Relaxed structures: P63/mmc Zr(10-11) on P63/mmc Hf(10-11)

2 cells of Zr(10-11) on 2 of Hf(10-11), with [11-2-3] along [2-1-1-3]; the film is strained by −1.7% and −2.1% in the plane and +2.1% along its normal. The learned potential PET-MAD placed the film on the substrate, for up to three pairs of terminations. DFT then relaxed up to 6 Å on each side of the interface, with the rest of the substrate held and the rest of the film rigid, and the same atoms of each slab alone.

The interface (Hf20Zr20), relaxed in r2SCAN+rVV10:
40
Lattice="1.5914 5.7287 0 -6.3655 0 0 0 0 35.84" pbc="T T F"
Hf -3.182 1.159 6.768
Hf 0.001 1.159 6.768
Hf -3.187 4.307 7.135
Hf -0.004 4.307 7.135
Hf -4.772 2.428 9.019
Hf -1.589 2.428 9.019
Hf -4.777 5.523 9.492
Hf -1.594 5.523 9.492
Hf -3.183 3.735 11.506
Hf 0 3.735 11.506
Hf -4.774 1.092 11.909
Hf -1.591 1.092 11.909
Hf -4.771 5.042 13.924
Hf -1.589 5.042 13.924
Hf -3.18 2.397 14.331
Hf 0.002 2.397 14.332
Hf -4.767 0.625 16.346
Hf -1.584 0.625 16.345
Hf -4.769 3.711 16.736
Hf -1.587 3.712 16.737
Zr -3.174 1.938 18.8
Zr 0.01 1.94 18.799
Zr -3.175 4.998 19.199
Zr 0.009 5 19.2
Zr -4.761 3.228 21.326
Zr -1.579 3.227 21.325
Zr -3.171 0.561 21.718
Zr 0.013 0.562 21.717
Zr -3.167 4.511 23.823
Zr 0.016 4.511 23.823
Zr -4.758 1.841 24.197
Zr -1.576 1.841 24.197
Zr -6.349 0.048 26.308
Zr -3.166 0.048 26.308
Zr -3.17 3.112 26.776
Zr 0.013 3.112 26.776
Zr -4.747 1.188 28.737
Zr -1.564 1.188 28.737
Zr -4.744 4.319 29.086
Zr -1.561 4.319 29.086

The strained slab of P63/mmc Zr(10-11) alone (Zr20), relaxed in r2SCAN+rVV10:
20
Lattice="1.5914 5.7287 0 -6.3655 0 0 0 0 24" pbc="T T F"
Zr -3.14 1.983 6.892
Zr 0.042 1.983 6.892
Zr -3.166 5.101 7.285
Zr 0.017 5.101 7.285
Zr -4.769 3.179 9.271
Zr -1.586 3.179 9.271
Zr -3.176 0.523 9.692
Zr 0.007 0.523 9.692
Zr -3.163 4.473 11.813
Zr 0.019 4.473 11.813
Zr -4.755 1.803 12.187
Zr -1.572 1.803 12.187
Zr -6.345 0.011 14.299
Zr -3.163 0.011 14.299
Zr -3.166 3.074 14.766
Zr 0.016 3.074 14.766
Zr -4.743 1.15 16.727
Zr -1.561 1.15 16.727
Zr -4.74 4.281 17.076
Zr -1.558 4.281 17.076
